Relaxed structures: P63/m Si3N4(11-20) on Pmmm KAuO2(011)

1 cell of Si3N4(11-20) on 2 of KAuO2(011), with [0001] along [100]; the film is strained by +4.2% and +3.2% in the plane and −2.5% along its normal. The learned potential PET-MAD placed the film on the substrate, for up to three pairs of terminations. DFT then relaxed up to 6 Å on each side of the interface, with the rest of the substrate held and the rest of the film rigid, and the same atoms of each slab alone.

The interface (16 Au, 16 K, 40 N, 32 O and 30 Si atoms), relaxed in r2SCAN+rVV10:
134
Lattice="3.025 0 0 0 13.5787 0 0 0 56" pbc="T T F"
O 1.517 1.448 6.577
O 1.517 8.237 6.577
Au 0.005 2.677 7.039
Au 0.005 9.466 7.039
K 0.009 6.139 7.136
K 0.009 12.928 7.136
O 1.515 3.921 7.536
O 1.515 10.71 7.536
O 1.514 6.396 9.474
O 1.514 13.185 9.474
Au 0.002 0.763 10.128
K 0.003 4.159 10.056
Au 0.002 7.553 10.128
K 0.003 10.948 10.056
O 1.514 1.93 10.759
O 1.514 8.719 10.759
O 1.512 4.585 12.396
O 1.512 11.375 12.396
K 0 2.333 13.089
Au 0 5.727 13.089
K 0 9.122 13.089
Au 0 12.517 13.089
O 1.512 0.08 13.781
O 1.512 6.869 13.781
O 1.512 2.761 15.406
O 1.512 9.55 15.406
K 0 0.508 16.098
Au 0 3.903 16.098
K 0 7.298 16.098
Au 0 10.692 16.098
O 1.512 5.045 16.791
O 1.512 11.834 16.791
O 1.512 0.937 18.416
O 1.512 7.726 18.416
Au 0 2.079 19.108
K 0 5.473 19.108
Au 0 8.868 19.108
K 0 12.262 19.108
O 1.512 3.221 19.8
O 1.512 10.01 19.8
O 1.512 5.902 21.425
O 1.512 12.691 21.425
Au 0 0.254 22.118
K 0 3.649 22.118
Au 0 7.043 22.118
K 0 10.438 22.118
O 1.512 1.396 22.81
O 1.512 8.185 22.81
O 1.511 10.98 24.411
O 1.511 3.971 24.465
K 3.024 8.726 25.005
Au 3.024 5.153 25.052
Au 3.023 12.07 25.186
K 3.023 1.751 25.265
O 1.511 6.321 25.664
O 1.511 13.173 25.934
O 1.512 9.122 27.178
O 1.511 2.143 27.828
K 3.024 6.947 27.754
Au 3.024 10.195 27.98
Au 3.023 3.125 28.699
O 1.512 11.248 28.749
K 3.024 13.378 28.781
O 1.511 4.29 29.561
N 1.511 7.62 30.008
Si 3.023 7.493 30.73
N 3.024 1.297 31.233
Si 1.511 4.701 31.163
N 3.023 5.655 31.395
Si 1.511 1.641 31.942
N 1.511 3.446 32.285
N 3.024 7.958 32.428
Si 3.023 6.407 33.114
Si 0 9.265 33.486
N 1.513 10.187 33.481
N 1.512 1.018 33.658
N 1.511 5.794 33.741
Si 1.51 4.015 33.891
Si 0 0.583 34.437
N 0 12.385 34.633
N 3.023 3.662 34.707
Si 1.512 11.467 34.709
N 0.001 8.383 35.053
Si 1.514 8.705 35.902
N 0 1.265 36.082
N 1.51 10.438 36.119
Si 3.022 3.01 36.293
N 1.509 3.522 37.067
N 1.517 7.807 37.413
Si 0.005 0.216 37.465
N 1.519 12.848 37.508
Si 1.508 11.092 37.672
Si 0.004 7.334 38.205
Si 1.508 4.628 38.413
N 3.021 5.577 38.365
N 3.02 10.614 38.459
N 0.004 1.332 38.804
Si 1.516 1.837 39.58
N 1.51 3.577 39.798
N 0.003 8.058 39.786
Si 3.022 9.799 39.998
N 1.509 10.311 40.772
N 1.517 1.017 41.118
N 1.519 6.058 41.213
Si 0.005 7.005 41.17
Si 1.508 4.303 41.377
Si 0.004 0.545 41.91
Si 1.508 11.418 42.118
N 3.021 12.367 42.07
N 3.02 3.824 42.164
N 0.004 8.121 42.509
Si 1.516 8.626 43.285
N 0.003 1.268 43.491
N 1.51 10.366 43.503
Si 3.023 2.965 43.663
N 1.511 3.381 44.603
N 1.515 7.867 44.823
Si 0.001 0.153 44.864
N 1.513 12.836 44.936
Si 1.51 11.031 45.132
Si 0.003 7.473 45.599
N 0.002 5.678 45.668
Si 1.514 4.785 45.829
N 3.023 10.598 45.884
N 3.025 1.397 46.151
Si 1.512 2.276 46.295
N 1.51 3.71 47.138
N 3.023 8.039 47.193
Si 3.023 9.887 47.563
Si 3.022 6.766 48.248
N 1.511 10.143 48.193
N 1.51 6.062 48.628
Si 1.509 4.153 48.952
N 3.021 3.851 49.503

The slab of Pmmm KAuO2(011) alone (16 Au, 16 K and 32 O atoms), relaxed in r2SCAN+rVV10:
64
Lattice="3.025 0 0 0 13.5787 0 0 0 35.84" pbc="T T F"
O 1.517 1.448 6.883
O 1.517 8.237 6.883
Au 0.005 2.677 7.345
Au 0.005 9.466 7.345
K 0.009 6.139 7.442
K 0.009 12.928 7.442
O 1.515 3.921 7.841
O 1.515 10.71 7.841
O 1.514 6.396 9.779
O 1.514 13.185 9.779
Au 0.002 0.763 10.433
K 0.003 4.159 10.361
Au 0.002 7.553 10.433
K 0.003 10.948 10.361
O 1.514 1.93 11.065
O 1.514 8.719 11.065
O 1.512 4.585 12.702
O 1.512 11.375 12.702
K 0 2.333 13.394
Au 0 5.727 13.394
K 0 9.122 13.394
Au 0 12.517 13.394
O 1.512 0.08 14.086
O 1.512 6.869 14.086
O 1.512 2.761 15.711
O 1.512 9.55 15.711
K 0 0.508 16.404
Au 0 3.903 16.404
K 0 7.298 16.404
Au 0 10.692 16.404
O 1.512 5.045 17.096
O 1.512 11.834 17.096
O 1.512 0.937 18.721
O 1.512 7.726 18.721
Au 0 2.079 19.413
K 0 5.473 19.413
Au 0 8.868 19.413
K 0 12.262 19.413
O 1.512 3.221 20.105
O 1.512 10.01 20.105
O 1.512 5.902 21.731
O 1.512 12.691 21.731
Au 0 0.254 22.423
K 0 3.649 22.423
Au 0 7.043 22.423
K 0 10.438 22.423
O 1.512 1.396 23.115
O 1.512 8.185 23.115
O 1.511 4.045 24.754
O 1.511 10.835 24.754
Au 3.023 5.203 25.405
Au 3.023 11.992 25.405
K 3.024 1.809 25.458
K 3.024 8.598 25.459
O 1.51 6.359 26.058
O 1.51 13.148 26.058
O 1.511 2.083 27.938
O 1.511 8.873 27.938
Au 3.023 3.326 28.438
K 3.024 6.65 28.392
Au 3.023 10.115 28.439
K 3.024 13.439 28.393
O 1.511 4.544 28.918
O 1.511 11.333 28.92

The strained slab of P63/m Si3N4(11-20) alone (40 N and 30 Si atoms), relaxed in r2SCAN+rVV10:
70
Lattice="3.025 0 0 0 13.5787 0 0 0 33.6" pbc="T T F"
N 1.511 7.801 7.084
Si 3.024 7.465 7.61
N 3.024 5.583 7.928
Si 1.511 4.869 8.314
N 0 1.449 8.381
Si 1.512 1.711 8.981
N 1.511 3.608 9.374
N 3.024 7.923 9.443
Si 0 9.36 10.27
N 1.513 10.239 10.436
N 1.513 1.048 10.714
Si 3.024 6.845 10.746
N 1.512 5.957 10.921
Si 1.51 4.146 10.964
Si 0.001 0.616 11.44
Si 1.512 11.495 11.706
N 0 12.382 11.658
N 3.023 3.757 11.765
N 0.001 8.266 11.984
Si 1.514 8.682 12.912
N 0 1.255 13.098
N 1.51 10.387 13.093
Si 3.022 2.993 13.294
N 1.509 3.506 14.069
N 1.517 7.79 14.415
Si 0.005 0.2 14.466
N 1.519 12.831 14.509
Si 1.508 11.076 14.673
Si 0.005 7.318 15.207
Si 1.509 4.612 15.415
N 3.021 5.561 15.366
N 3.021 10.597 15.461
N 0.004 1.316 15.806
Si 1.516 1.821 16.582
N 1.51 3.561 16.799
N 0.003 8.041 16.788
Si 3.022 9.783 16.999
N 1.509 10.295 17.774
N 1.517 1.001 18.119
N 1.519 6.042 18.214
Si 0.005 6.989 18.171
Si 1.508 4.287 18.378
Si 0.005 0.528 18.912
Si 1.509 11.401 19.12
N 3.021 12.351 19.071
N 3.021 3.808 19.166
N 0.004 8.105 19.511
Si 1.516 8.61 20.287
N 0.003 1.252 20.492
N 1.51 10.35 20.504
Si 3.024 2.949 20.665
N 1.512 3.365 21.605
N 1.516 7.851 21.825
Si 0.001 0.137 21.866
N 1.514 12.82 21.937
Si 1.511 11.015 22.134
Si 0.004 7.457 22.6
N 0.002 5.662 22.67
Si 1.514 4.769 22.831
N 3.024 10.582 22.886
N 0 1.38 23.153
Si 1.513 2.26 23.297
N 1.51 3.694 24.14
N 3.023 8.023 24.195
Si 3.023 9.871 24.565
N 1.511 10.127 25.195
Si 3.022 6.75 25.25
N 1.51 6.045 25.63
Si 1.509 4.136 25.954
N 3.022 3.834 26.505

The interface (16 Au, 16 K, 40 N, 32 O and 30 Si atoms), relaxed in r2SCAN+rVV10:
134
Lattice="3.025 0 0 0 13.5787 0 0 0 56" pbc="T T F"
O 1.517 1.448 7.253
O 1.517 8.237 7.253
Au 0.005 2.677 7.715
Au 0.005 9.466 7.715
K 0.009 6.139 7.812
K 0.009 12.928 7.812
O 1.515 3.921 8.212
O 1.515 10.71 8.212
O 1.514 6.396 10.15
O 1.514 13.185 10.15
K 0.003 4.159 10.732
K 0.003 10.948 10.732
Au 0.002 0.763 10.804
Au 0.002 7.553 10.804
O 1.514 1.93 11.435
O 1.514 8.719 11.435
O 1.512 4.585 13.072
O 1.512 11.375 13.072
K 0 2.333 13.765
Au 0 5.727 13.765
K 0 9.122 13.765
Au 0 12.517 13.765
O 1.512 0.08 14.457
O 1.512 6.869 14.457
O 1.512 2.761 16.082
O 1.512 9.55 16.082
K 0 0.508 16.774
Au 0 3.903 16.774
K 0 7.298 16.774
Au 0 10.692 16.774
O 1.512 5.045 17.466
O 1.512 11.834 17.466
O 1.512 0.937 19.092
O 1.512 7.726 19.092
Au 0 2.079 19.784
K 0 5.473 19.784
Au 0 8.868 19.784
K 0 12.262 19.784
O 1.512 3.221 20.476
O 1.512 10.01 20.476
O 1.512 5.902 22.101
O 1.512 12.691 22.101
Au 0 0.254 22.794
K 0 3.649 22.794
Au 0 7.043 22.794
K 0 10.438 22.794
O 1.512 1.396 23.486
O 1.512 8.185 23.486
O 1.512 4.087 25.133
O 1.512 10.869 25.122
K 0 1.74 25.721
Au 3.024 5.208 25.847
K 3.025 8.638 25.803
Au 3.025 12.014 25.811
O 1.512 13.166 26.474
O 1.512 6.333 26.558
O 1.514 2.198 27.971
O 1.511 9.016 28.149
Au 0.001 3.386 28.544
Au 3.024 10.24 28.701
K 3.024 7.001 28.824
K 3.024 13.483 29.013
O 1.511 11.427 29.208
O 1.514 4.721 29.399
Si 1.515 4.69 31.051
N 1.515 1.524 31.461
N 0.002 3.899 31.507
N 1.515 6.256 31.686
Si 0.003 2.251 31.822
Si 0.002 6.778 32.523
N 0.002 8.421 32.712
N 1.514 12.549 32.704
Si 1.515 0.539 33.004
N 0.003 1.534 33.539
N 0.003 5.758 33.982
Si 1.515 11.657 34.116
Si 0.002 9.035 34.285
N 0.003 10.77 34.361
Si 1.515 5.33 34.777
N 1.515 3.539 34.902
Si 0.003 2.613 35.014
N 1.514 8.51 35.07
N 1.517 12.96 35.395
Si 0.004 13.369 36.186
N 0.001 1.549 36.369
N 1.516 5.983 36.384
Si 1.513 7.737 36.591
N 0 8.249 37.365
N 0.008 12.534 37.711
N 0.009 3.996 37.806
Si 1.521 4.943 37.763
Si 3.023 2.241 37.97
Si 1.52 12.061 38.503
Si 3.024 9.356 38.712
N 1.512 10.305 38.663
N 1.511 1.762 38.757
N 1.52 6.059 39.103
Si 0.007 6.564 39.879
N 0.001 8.304 40.096
N 1.519 12.785 40.084
Si 1.513 0.948 40.296
N 0 1.46 41.07
N 0.008 5.745 41.416
N 0.009 10.786 41.511
Si 1.521 11.733 41.468
Si 3.023 9.03 41.675
Si 1.52 5.272 42.208
Si 3.024 2.566 42.416
N 1.512 3.515 42.368
N 1.511 8.552 42.462
N 1.52 12.849 42.808
Si 0.007 13.354 43.583
N 0.001 1.515 43.801
N 1.519 5.996 43.789
Si 1.515 7.744 43.978
N 0.002 8.144 44.769
N 0.005 12.603 45.106
Si 1.517 4.951 45.162
N 0.004 4.005 45.286
Si 0.001 2.213 45.377
N 1.518 10.34 45.759
Si 1.518 12.069 45.876
Si 0.006 9.464 46.014
N 1.514 1.817 46.219
N 1.517 6.008 46.652
Si 0.005 7.037 47.158
N 0.011 8.6 47.441
N 1.51 12.664 47.445
Si 1.514 0.684 47.614
N 0.001 1.3 48.445
Si 1.516 5.414 48.408
Si 0.004 2.901 48.714
N 0.004 6.055 48.734
N 1.516 3.71 48.786

The strained slab of P63/m Si3N4(11-20) alone (40 N and 30 Si atoms), relaxed in r2SCAN+rVV10:
70
Lattice="3.025 0 0 0 13.5787 0 0 0 30.72" pbc="T T F"
N 0.004 3.812 6.633
N 1.517 1.461 6.719
Si 1.517 4.647 6.691
Si 0.004 2.111 7.037
N 1.517 6.25 6.973
Si 0.004 6.875 7.816
N 0.003 8.465 8
N 1.515 12.499 8.01
Si 1.517 0.479 8.308
N 0.004 1.523 8.792
N 0.004 5.734 9.215
Si 1.517 11.636 9.433
Si 0.003 9.03 9.568
N 0.004 10.765 9.713
N 1.517 3.542 10.131
Si 1.517 5.339 10.055
Si 0.004 2.606 10.269
N 1.515 8.494 10.352
N 1.518 12.991 10.675
Si 0.006 13.383 11.47
N 0.003 1.57 11.64
N 1.518 5.985 11.654
Si 1.514 7.748 11.87
N 0.002 8.26 12.645
Si 1.523 4.954 13.043
N 0.009 12.545 12.991
N 0.011 4.007 13.085
Si 0 2.252 13.249
Si 1.522 12.072 13.783
N 1.513 10.316 13.942
N 1.513 1.773 14.037
Si 0.001 9.366 13.991
N 1.521 6.07 14.382
Si 0.008 6.575 15.158
N 0.002 8.315 15.375
N 1.521 12.796 15.364
Si 1.514 0.958 15.575
N 0.002 1.47 16.35
N 0.009 5.755 16.695
Si 1.523 11.743 16.747
N 0.011 10.796 16.79
Si 0 9.041 16.954
Si 1.522 5.283 17.488
N 1.513 3.526 17.647
Si 0.001 2.577 17.696
N 1.513 8.562 17.742
N 1.521 12.859 18.087
Si 0.008 13.364 18.863
N 0.002 1.526 19.08
N 1.521 6.006 19.069
Si 1.516 7.755 19.258
N 0.004 8.155 20.049
Si 1.518 4.962 20.442
N 0.007 12.614 20.386
N 0.006 4.016 20.566
Si 0.003 2.224 20.656
N 1.52 10.351 21.038
Si 1.52 12.08 21.156
Si 0.008 9.474 21.293
N 1.515 1.828 21.498
N 1.518 6.019 21.931
Si 0.006 7.048 22.437
N 0.012 8.611 22.72
N 1.512 12.675 22.725
Si 1.515 0.695 22.893
N 0.002 1.311 23.724
Si 1.517 5.424 23.687
Si 0.005 2.912 23.994
N 0.005 6.066 24.014
N 1.517 3.721 24.065
